Relaxed structures: Pm-3m VIr3(100) on Pnnm FeAs2(101)

5 cells of VIr3(100) on 2 of FeAs2(101), with [02-1] along [1-1-1]; the film is strained by −0.6% and −0.9% in the plane and +0.6% along its normal. The learned potential PET-MAD placed the film on the substrate, for up to three pairs of terminations. DFT then relaxed up to 6 Å on each side of the interface, with the rest of the substrate held and the rest of the film rigid, and the same atoms of each slab alone.

The interface (72 As, 36 Fe, 60 Ir and 20 V atoms), relaxed in r2SCAN+rVV10:
188
Lattice="5.9521 5.9724 0 -5.9521 5.9724 0 0 0 50.4" pbc="T T F"
As 0.867 1.219 7.265
As -3.843 4.206 7.259
As 2.109 4.206 7.259
As 0.867 7.192 7.265
Fe 0.061 5.087 7.687
Fe -3.034 8.074 7.69
Fe 2.918 8.074 7.69
Fe 0.061 11.059 7.687
As -0.834 2.955 7.836
As -2.14 5.944 7.836
As 3.812 5.944 7.836
As -0.834 8.928 7.836
As 2.159 2.828 9.703
As -5.133 5.809 9.703
As 0.819 5.809 9.703
As 2.159 8.8 9.703
Fe -0.011 3.637 10.138
Fe -2.964 6.624 10.136
Fe 2.988 6.624 10.136
Fe -0.011 9.609 10.138
As -0.828 1.507 10.54
As -2.146 4.496 10.541
As 3.806 4.496 10.541
As -0.828 7.479 10.54
As 0.818 4.431 12.178
As -3.794 7.417 12.178
As 2.158 7.417 12.178
As 0.818 10.403 12.178
Fe 0 2.266 12.627
Fe -2.976 5.252 12.627
Fe 2.976 5.252 12.627
Fe 0 8.238 12.627
As -2.158 3.087 13.075
As -0.818 6.073 13.075
As 5.134 6.073 13.075
As -2.158 9.059 13.075
As 0.818 3.058 14.691
As -3.794 6.044 14.691
As 2.158 6.044 14.691
As 0.818 9.03 14.691
Fe 0 0.893 15.139
Fe -2.976 3.879 15.139
Fe 2.976 3.879 15.139
Fe 0 6.865 15.139
As -0.818 4.7 15.588
As -2.158 7.686 15.588
As 3.794 7.686 15.588
As -0.818 10.672 15.588
As 0.818 1.685 17.204
As -3.794 4.671 17.204
As 2.158 4.671 17.204
As 0.818 7.657 17.204
Fe 0 5.492 17.652
Fe -2.976 8.478 17.652
Fe 2.976 8.478 17.652
Fe 0 11.464 17.652
As -0.818 3.327 18.101
As -2.158 6.313 18.101
As 3.794 6.313 18.101
As -0.818 9.299 18.101
As 2.158 3.298 19.717
As -5.134 6.284 19.717
As 0.818 6.284 19.717
As 2.158 9.27 19.717
Fe 0 4.119 20.165
Fe -2.976 7.105 20.165
Fe 2.976 7.105 20.165
Fe 0 10.091 20.165
As -0.818 1.954 20.614
As -2.158 4.94 20.614
As 3.794 4.94 20.614
As -0.818 7.926 20.614
As 0.818 4.911 22.23
As -3.794 7.897 22.23
As 2.158 7.897 22.23
As 0.818 10.884 22.23
Fe 0 2.746 22.678
Fe -2.976 5.732 22.678
Fe 2.976 5.732 22.678
Fe 0 8.718 22.678
As -2.158 3.567 23.127
As -0.818 6.553 23.127
As 5.134 6.553 23.127
As -2.158 9.539 23.127
As 0.817 3.525 24.745
As -3.793 6.518 24.742
As 2.156 6.509 24.729
As 0.809 9.498 24.736
Fe 0.013 1.36 25.19
Fe -2.989 4.363 25.193
Fe 2.982 4.37 25.221
Fe 0.01 7.33 25.167
As -2.169 2.189 25.59
As -0.819 5.188 25.579
As 5.146 5.207 25.634
As -2.171 8.18 25.626
As -3.821 5.008 27.301
As 0.861 8.018 27.254
As 0.867 2.079 27.4
As 2.074 5.025 27.372
Fe 0.016 5.91 27.634
Fe 2.965 8.907 27.641
Fe -5.859 5.891 27.823
Fe -2.959 8.932 27.79
As -0.838 3.755 27.98
As -0.768 9.68 27.969
As -2.179 6.761 28.161
As 3.82 6.766 28.202
Ir -4.267 7.486 29.81
Ir 2.841 5.083 29.863
V 1.625 7.511 29.899
Ir -1.891 2.698 29.971
V 0.5 3.968 30.021
V -3.096 5.056 29.971
Ir -0.711 6.308 30.023
Ir 0.504 9.923 29.968
V 5.284 6.294 30.115
V -1.891 8.67 30.062
Ir -0.082 2.119 31.801
Ir 2.279 3.31 31.793
Ir -1.307 4.501 31.816
Ir -4.835 5.719 31.825
Ir 1.101 5.693 31.814
Ir -2.507 6.897 31.847
Ir 3.432 6.896 31.817
Ir -0.081 8.093 31.827
Ir 2.278 9.287 31.824
Ir -1.295 10.488 31.809
Ir -1.879 2.705 33.747
Ir 2.88 5.088 33.747
Ir -0.69 6.294 33.748
V 0.501 3.916 33.82
V -3.079 5.102 33.817
V 5.256 6.309 33.813
Ir -4.265 7.497 33.759
V 1.69 7.497 33.82
V -1.887 8.682 33.817
Ir 0.496 9.883 33.751
Ir -0.098 2.115 35.664
Ir 2.283 3.312 35.665
Ir -1.288 4.506 35.665
Ir -4.86 5.701 35.665
Ir 1.092 5.698 35.664
Ir -2.479 6.893 35.664
Ir 3.473 6.895 35.665
Ir -0.098 8.09 35.665
Ir 2.283 9.282 35.664
Ir -1.289 10.476 35.664
Ir -1.883 2.715 37.576
V 0.497 3.908 37.576
V -3.074 5.102 37.576
Ir 2.878 5.104 37.576
Ir -0.693 6.298 37.576
V 5.259 6.297 37.576
Ir -4.264 7.493 37.576
V 1.688 7.491 37.576
V -1.884 8.686 37.576
Ir 0.497 9.881 37.576
Ir -0.098 2.117 39.466
Ir 2.284 3.312 39.465
Ir -1.287 4.506 39.465
Ir -4.859 5.701 39.465
Ir 1.092 5.7 39.466
Ir -2.479 6.894 39.466
Ir 3.474 6.895 39.465
Ir -0.097 8.09 39.465
Ir 2.283 9.283 39.466
Ir -1.288 10.478 39.466
Ir -1.884 2.715 41.394
V 0.501 3.906 41.448
V -3.07 5.101 41.448
Ir 2.877 5.104 41.394
Ir -0.694 6.299 41.394
V 5.263 6.295 41.448
Ir -4.265 7.493 41.394
V 1.692 7.49 41.448
V -1.88 8.684 41.448
Ir 0.496 9.882 41.394
Ir -0.095 2.119 43.19
Ir 2.289 3.309 43.186
Ir -1.282 4.503 43.186
Ir -4.853 5.698 43.186
Ir 1.095 5.702 43.19
Ir -2.476 6.897 43.19
Ir 3.48 6.892 43.186
Ir -0.092 8.087 43.186
Ir 2.286 9.286 43.19
Ir -1.285 10.48 43.19

The strained slab of Pm-3m VIr3(100) alone (60 Ir and 20 V atoms), relaxed in r2SCAN+rVV10:
80
Lattice="5.9521 5.9724 0 -5.9521 5.9724 0 0 0 26.88" pbc="T T F"
Ir -1.871 2.691 6.866
V 0.511 3.886 6.885
V -3.06 5.08 6.885
Ir 2.891 5.08 6.866
Ir -0.68 6.274 6.866
V 5.273 6.275 6.885
Ir -4.252 7.469 6.866
V 1.702 7.469 6.885
V -1.87 8.664 6.885
Ir 0.51 9.857 6.866
Ir -0.085 2.094 8.715
Ir 2.296 3.288 8.713
Ir -1.276 4.483 8.713
Ir -4.847 5.677 8.713
Ir 1.105 5.677 8.715
Ir -2.466 6.872 8.715
Ir 3.486 6.872 8.713
Ir -0.085 8.066 8.713
Ir 2.296 9.261 8.715
Ir -1.275 10.455 8.715
Ir -1.871 2.691 10.64
Ir 2.891 5.08 10.64
Ir -0.68 6.274 10.64
Ir -4.252 7.469 10.64
Ir 0.51 9.858 10.64
V 0.511 3.886 10.674
V -3.06 5.08 10.674
V 5.273 6.274 10.674
V 1.701 7.469 10.674
V -1.87 8.664 10.674
Ir -0.085 2.092 12.546
Ir 2.296 3.289 12.547
Ir -1.275 4.484 12.547
Ir -4.847 5.678 12.547
Ir 1.105 5.676 12.546
Ir -2.466 6.87 12.546
Ir 3.486 6.873 12.547
Ir -0.085 8.067 12.547
Ir 2.296 9.259 12.546
Ir -1.276 10.453 12.546
Ir -1.87 2.692 14.458
V 0.51 3.885 14.458
V -3.061 5.08 14.458
Ir 2.891 5.081 14.458
Ir -0.68 6.275 14.458
V 5.272 6.274 14.458
Ir -4.251 7.47 14.458
V 1.701 7.468 14.458
V -1.871 8.663 14.458
Ir 0.511 9.859 14.458
Ir -0.085 2.094 16.348
Ir 2.297 3.289 16.347
Ir -1.274 4.484 16.347
Ir -4.846 5.678 16.347
Ir 1.105 5.677 16.348
Ir -2.466 6.872 16.348
Ir 3.487 6.873 16.347
Ir -0.084 8.067 16.347
Ir 2.296 9.261 16.348
Ir -1.275 10.455 16.348
Ir -1.871 2.693 18.276
V 0.514 3.884 18.33
V -3.057 5.078 18.33
Ir 2.89 5.082 18.276
Ir -0.681 6.276 18.276
V 5.276 6.272 18.33
Ir -4.252 7.471 18.276
V 1.705 7.467 18.33
V -1.867 8.662 18.33
Ir 0.51 9.859 18.276
Ir -0.082 2.096 20.072
Ir 2.303 3.286 20.068
Ir -1.269 4.481 20.068
Ir -4.84 5.675 20.068
Ir 1.108 5.679 20.072
Ir -2.463 6.874 20.072
Ir 3.493 6.87 20.068
Ir -0.078 8.064 20.068
Ir 2.299 9.263 20.072
Ir -1.272 10.457 20.072

The interface (72 As, 36 Fe, 60 Ir and 20 V atoms), relaxed in r2SCAN+rVV10:
188
Lattice="5.9521 5.9724 0 -5.9521 5.9724 0 0 0 50.4" pbc="T T F"
As 0.867 1.219 7.172
As -3.843 4.206 7.166
As 2.109 4.206 7.166
As 0.867 7.192 7.172
Fe 0.061 5.087 7.594
Fe -3.034 8.074 7.597
Fe 2.918 8.074 7.597
Fe 0.061 11.059 7.594
As -0.834 2.955 7.743
As -2.14 5.944 7.743
As 3.812 5.944 7.743
As -0.834 8.928 7.743
As 2.159 2.828 9.61
As -5.133 5.809 9.61
As 0.819 5.809 9.61
As 2.159 8.8 9.61
Fe -0.011 3.637 10.045
Fe -2.964 6.624 10.043
Fe 2.988 6.624 10.043
Fe -0.011 9.609 10.045
As -0.828 1.507 10.448
As -2.146 4.496 10.449
As 3.806 4.496 10.449
As -0.828 7.479 10.448
As 0.818 4.431 12.085
As -3.794 7.417 12.085
As 2.158 7.417 12.085
As 0.818 10.403 12.085
Fe 0 2.266 12.534
Fe -2.976 5.252 12.534
Fe 2.976 5.252 12.534
Fe 0 8.238 12.534
As -2.158 3.087 12.982
As -0.818 6.073 12.982
As 5.134 6.073 12.982
As -2.158 9.059 12.982
As 0.818 3.058 14.598
As -3.794 6.044 14.598
As 2.158 6.044 14.598
As 0.818 9.03 14.598
Fe 0 0.893 15.047
Fe -2.976 3.879 15.047
Fe 2.976 3.879 15.047
Fe 0 6.865 15.047
As -0.818 4.7 15.495
As -2.158 7.686 15.495
As 3.794 7.686 15.495
As -0.818 10.672 15.495
As 0.818 1.685 17.111
As -3.794 4.671 17.111
As 2.158 4.671 17.111
As 0.818 7.657 17.111
Fe 0 5.492 17.56
Fe -2.976 8.478 17.56
Fe 2.976 8.478 17.56
Fe 0 11.464 17.56
As -0.818 3.327 18.008
As -2.158 6.313 18.008
As 3.794 6.313 18.008
As -0.818 9.299 18.008
As 2.158 3.298 19.624
As -5.134 6.284 19.624
As 0.818 6.284 19.624
As 2.158 9.27 19.624
Fe 0 4.119 20.073
Fe -2.976 7.105 20.073
Fe 2.976 7.105 20.073
Fe 0 10.091 20.073
As -0.818 1.954 20.521
As -2.158 4.94 20.521
As 3.794 4.94 20.521
As -0.818 7.926 20.521
As 0.818 4.911 22.137
As -3.794 7.897 22.137
As 2.158 7.897 22.137
As 0.818 10.884 22.137
Fe 0 2.746 22.586
Fe -2.976 5.732 22.586
Fe 2.976 5.732 22.586
Fe 0 8.718 22.586
As -2.158 3.567 23.034
As -0.818 6.553 23.034
As 5.134 6.553 23.034
As -2.158 9.539 23.034
As 0.813 3.544 24.647
As -3.801 6.528 24.643
As 2.15 6.53 24.638
As 0.808 9.517 24.648
Fe 0.002 1.378 25.103
Fe -2.989 4.381 25.09
Fe 2.97 4.388 25.122
Fe 0.001 7.353 25.084
As -2.177 2.218 25.498
As -0.823 5.218 25.501
As 5.135 5.225 25.546
As -2.177 8.195 25.51
As 0.828 2.136 27.245
As -3.842 5.071 27.232
As 0.84 8.08 27.213
As 2.073 5.073 27.251
Fe 2.96 2.989 27.609
Fe -0.013 5.956 27.602
Fe 2.961 8.942 27.558
Fe -5.905 5.959 27.708
As -0.835 3.806 27.884
As -0.792 9.738 27.892
As -2.214 6.784 27.968
As 3.728 6.828 28.048
Ir 1.478 1.883 29.774
Ir 1.487 7.89 29.796
Ir 2.665 5.43 29.892
Ir -3.305 5.453 29.897
Ir -2.1 3.059 29.959
Ir 0.314 4.29 29.978
Ir 5.079 6.637 30.038
Ir -0.862 6.658 30
Ir -2.083 9.03 29.992
Ir 0.281 10.278 30.009
V -0.27 2.472 31.675
V 4.439 4.852 31.689
V 0.933 6.067 31.703
V -2.704 7.245 31.691
V 2.077 9.632 31.691
Ir 2.074 3.643 31.78
Ir -1.498 4.863 31.768
Ir -4.996 6.097 31.791
Ir 3.225 7.264 31.767
Ir -0.245 8.431 31.779
Ir 1.499 1.881 33.719
Ir -2.074 3.071 33.699
Ir 0.304 4.277 33.7
Ir -3.259 5.463 33.71
Ir 2.684 5.456 33.7
Ir -0.885 6.657 33.708
Ir 5.062 6.66 33.697
Ir 1.496 7.854 33.727
Ir -2.07 9.045 33.706
Ir 0.31 10.245 33.707
V -0.29 2.474 35.592
Ir 2.091 3.67 35.592
Ir -1.48 4.864 35.592
V 4.471 4.863 35.592
Ir -5.051 6.058 35.592
V 0.9 6.057 35.592
V -2.671 7.252 35.592
Ir 3.281 7.253 35.592
Ir -0.29 8.447 35.592
V 2.091 9.641 35.592
Ir 1.495 1.878 37.504
Ir -2.076 3.072 37.504
Ir 0.305 4.264 37.503
Ir -3.266 5.459 37.503
Ir 2.686 5.461 37.504
Ir -0.886 6.656 37.504
Ir 5.066 6.653 37.503
Ir 1.495 7.848 37.503
Ir -2.076 9.042 37.503
Ir 0.305 10.239 37.504
V -0.287 2.473 39.345
V 4.475 4.862 39.345
V 0.904 6.056 39.345
V -2.667 7.251 39.345
V 2.094 9.639 39.345
Ir 2.09 3.668 39.425
Ir -1.481 4.863 39.425
Ir -5.052 6.057 39.425
Ir 3.281 7.251 39.425
Ir -0.29 8.446 39.425
Ir 1.496 1.877 41.354
Ir -2.075 3.071 41.354
Ir 0.306 4.263 41.354
Ir -3.265 5.458 41.354
Ir 2.686 5.46 41.354
Ir -0.885 6.655 41.354
Ir 5.068 6.652 41.354
Ir 1.496 7.847 41.354
Ir -2.075 9.041 41.354
Ir 0.306 10.238 41.354
V -0.287 2.475 43.139
V 4.475 4.864 43.139
V 0.904 6.058 43.139
V -2.668 7.253 43.139
V 2.094 9.642 43.139
Ir 2.094 3.665 43.241
Ir -1.477 4.86 43.241
Ir -5.049 6.054 43.241
Ir 3.284 7.249 43.241
Ir -0.287 8.443 43.241

The strained slab of Pm-3m VIr3(100) alone (60 Ir and 20 V atoms), relaxed in r2SCAN+rVV10:
80
Lattice="5.9521 5.9724 0 -5.9521 5.9724 0 0 0 26.88" pbc="T T F"
Ir 1.467 1.994 6.805
Ir -2.104 3.188 6.805
Ir 0.275 4.384 6.804
Ir -3.296 5.578 6.804
Ir 2.657 5.577 6.805
Ir -0.914 6.772 6.805
Ir 5.037 6.772 6.804
Ir 1.466 7.967 6.804
Ir -2.106 9.162 6.804
Ir 0.276 10.355 6.805
V -0.319 2.591 8.478
V 4.443 4.98 8.478
V 0.871 6.175 8.478
V -2.7 7.369 8.478
V 2.062 9.758 8.477
Ir 2.061 3.787 8.63
Ir -1.51 4.981 8.63
Ir -5.082 6.175 8.63
Ir 3.252 7.37 8.63
Ir -0.32 8.564 8.63
Ir 1.466 1.995 10.537
Ir -2.105 3.189 10.537
Ir 0.276 4.383 10.537
Ir -3.296 5.578 10.537
Ir 2.656 5.578 10.537
Ir -0.915 6.772 10.537
Ir 5.037 6.772 10.537
Ir 1.466 7.967 10.537
Ir -2.105 9.161 10.537
Ir 0.275 10.356 10.537
V -0.32 2.591 12.421
Ir 2.061 3.787 12.421
Ir -1.51 4.981 12.421
V 4.442 4.98 12.421
Ir -5.081 6.176 12.421
V 0.871 6.175 12.421
V -2.701 7.369 12.421
Ir 3.252 7.37 12.421
Ir -0.319 8.565 12.421
V 2.061 9.758 12.421
Ir 1.466 1.995 14.333
Ir -2.105 3.19 14.333
Ir 0.275 4.382 14.333
Ir -3.296 5.576 14.333
Ir 2.656 5.579 14.333
Ir -0.915 6.773 14.333
Ir 5.037 6.771 14.333
Ir 1.466 7.965 14.333
Ir -2.106 9.159 14.333
Ir 0.276 10.357 14.333
V -0.316 2.59 16.175
V 4.446 4.979 16.175
V 0.874 6.173 16.175
V -2.697 7.368 16.175
V 2.065 9.757 16.175
Ir 2.061 3.785 16.255
Ir -1.51 4.98 16.255
Ir -5.082 6.174 16.255
Ir 3.251 7.369 16.255
Ir -0.32 8.563 16.255
Ir 1.467 1.994 18.184
Ir -2.105 3.189 18.184
Ir 0.276 4.381 18.183
Ir -3.295 5.575 18.183
Ir 2.657 5.578 18.184
Ir -0.914 6.772 18.184
Ir 5.038 6.77 18.183
Ir 1.467 7.964 18.183
Ir -2.104 9.159 18.183
Ir 0.276 10.355 18.184
V -0.316 2.592 19.969
V 4.445 4.981 19.969
V 0.874 6.176 19.969
V -2.697 7.37 19.969
V 2.064 9.759 19.969
Ir 2.064 3.783 20.07
Ir -1.507 4.977 20.07
Ir -5.078 6.172 20.07
Ir 3.255 7.366 20.07
Ir -0.316 8.561 20.07
